Relaxed crystal structures

NaYZn(SO4)3 (R3c), relaxed in r2SCAN:
{"group": "R3c", "cell": {"a": 8.865, "c": 22.729}, "sites": [["Na", "6a", 0, 0, -0.0003], ["Y", "6a", 0, 0, 0.1494], ["Zn", "6a", 0, 0, 0.3561], ["S", "18b", 0.046, 0.3613, 0.4233], ["O", "18b", -0.0076, 0.1988, 0.7032], ["O", "18b", 0.0328, 0.1894, 0.4216], ["O", "18b", 0.1381, 0.4543, 0.4768], ["O", "18b", 0.1376, 0.466, 0.755]]}

NaY3SiS7 (P63), relaxed in r2SCAN:
{"group": "P6_3", "cell": {"a": 9.946, "c": 5.74}, "sites": [["Na", "2a", 0, 0, 0.04], ["Y", "6c", 0.1313, 0.3622, 0.2556], ["Si", "2b", "1/3", "2/3", 0.6677], ["S", "6c", 0.2611, 0.1642, 0.2928], ["S", "6c", 0.5233, 0.1087, 0.0179], ["S", "2b", "1/3", "2/3", 0.0348]]}

LiY3SiS7 (P63), relaxed in r2SCAN:
{"group": "P6_3", "cell": {"a": 9.819, "c": 5.746}, "sites": [["Li", "2a", 0, 0, 0.04], ["Y", "6c", 0.1337, 0.3591, 0.2586], ["Si", "2b", "1/3", "2/3", 0.6735], ["S", "6c", 0.2484, 0.1539, 0.3043], ["S", "6c", 0.5239, 0.1056, 0.0257], ["S", "2b", "1/3", "2/3", 0.0399]]}

CsYSiS4 (P212121), relaxed in r2SCAN:
{"group": "P2_12_12_1", "cell": {"a": 6.384, "b": 6.718, "c": 17.796}, "sites": [["Cs", "4a", -0.0109, -0.0077, 0.0316], ["Y", "4a", -0.2911, 0.0209, 0.272], ["Si", "4a", -0.2097, 0.4823, 0.1686], ["S", "4a", -0.1063, 0.4267, 0.2798], ["S", "4a", 0.0524, 0.4874, 0.0972], ["S", "4a", -0.3952, 0.7453, 0.1574], ["S", "4a", -0.4312, 0.2521, 0.1476]]}

Y2SiO4S (Pbcm), relaxed in r2SCAN:
{"group": "Pbcm", "cell": {"a": 6.06, "b": 6.917, "c": 10.67}, "sites": [["Y", "4d", 0.1518, 0.029, 0.25], ["Y", "4c", 0.6141, 0.25, 0], ["Si", "4c", 0.1193, 0.25, 0], ["S", "4d", 0.4647, 0.3277, 0.25], ["O", "8e", -0.0426, 0.2618, 0.1217], ["O", "8e", 0.2814, 0.0678, 0.0289]]}

Cs2LuYSi2S8 (P21), relaxed in r2SCAN:
{"group": "P2_1", "cell": {"a": 17.764, "b": 6.34, "c": 6.688, "beta": 90.05}, "sites": [["Cs", "2a", 0.0314, -0.0109, -0.2577], ["Cs", "2a", 0.4689, 0.0076, 0.2419], ["Y", "2a", 0.2717, -0.2913, -0.23], ["Lu", "2a", 0.2281, 0.2904, 0.2726], ["Si", "2a", 0.1693, -0.2097, 0.2319], ["Si", "2a", 0.3308, 0.2097, 0.7312], ["S", "2a", 0.2799, -0.1001, 0.1761], ["S", "2a", 0.0988, 0.0566, 0.237], ["S", "2a", 0.1579, -0.3998, 0.4935], ["S", "2a", 0.1487, -0.4356, 0.0032], ["S", "2a", 0.2196, 0.1065, 0.6711], ["S", "2a", 0.403, -0.0525, 0.7364], ["S", "2a", 0.341, 0.394, 0.9974], ["S", "2a", 0.3512, 0.4314, 0.4986]]}

RbYSiS4 (P21), relaxed in r2SCAN:
{"group": "P2_1", "cell": {"a": 6.402, "b": 6.663, "c": 8.954, "beta": 108.09}, "sites": [["Rb", "2a", 0.2699, 0.248, 0.0647], ["Y", "2a", 0.2304, 0.2729, 0.5477], ["Si", "2a", 0.2174, 0.7351, 0.3306], ["S", "2a", 0.4213, 0.6804, 0.5636], ["S", "2a", 0.4122, 0.7389, 0.1803], ["S", "2a", 0.0208, 0.9988, 0.3064], ["S", "2a", -0.023, 0.5036, 0.2866]]}

Cs2LuYSi2S8 (P1), relaxed in r2SCAN:
{"group": "P1", "cell": {"a": 6.344, "b": 6.691, "c": 9.394, "alpha": 90.03, "beta": 108.91, "gamma": 90.09}, "sites": [["Cs", "1a", 0.27, 0.247, 0.064], ["Cs", "1a", 0.7346, 0.7464, 0.9383], ["Y", "1a", 0.2336, 0.2725, 0.5451], ["Lu", "1a", 0.7724, 0.7749, 0.4567], ["Si", "1a", 0.217, 0.7345, 0.3404], ["Si", "1a", 0.7902, 0.2341, 0.6621], ["S", "1a", 0.4328, 0.6786, 0.5613], ["S", "1a", 0.5803, 0.1738, 0.44], ["S", "1a", 0.4143, 0.7404, 0.1986], ["S", "1a", 0.5986, 0.2399, 0.8074], ["S", "1a", 0.0157, 0.9955, 0.3177], ["S", "1a", 0.9853, 0.4997, 0.6826], ["S", "1a", 0.9712, 0.5054, 0.2994], ["S", "1a", 0.0311, 0.0012, 0.7029]]}

Cs2LuYSi2S8 (C2), relaxed in r2SCAN:
{"group": "C2", "cell": {"a": 11.331, "b": 8.094, "c": 9.893, "beta": 118.04}, "sites": [["Cs", "4c", 0.7001, 0.1, 0.5439], ["Y", "2a", 0, 0.358, 0], ["Lu", "2a", 0, 0.8571, 0], ["Si", "4c", 0.8647, 0.1042, 0.1604], ["S", "4c", 0.8213, 1.1024, 0.9251], ["S", "4c", 0.9775, 0.3183, 0.2612], ["S", "4c", 0.9736, 0.8858, 0.2552], ["S", "4c", 0.6765, 0.1113, 0.1662]]}
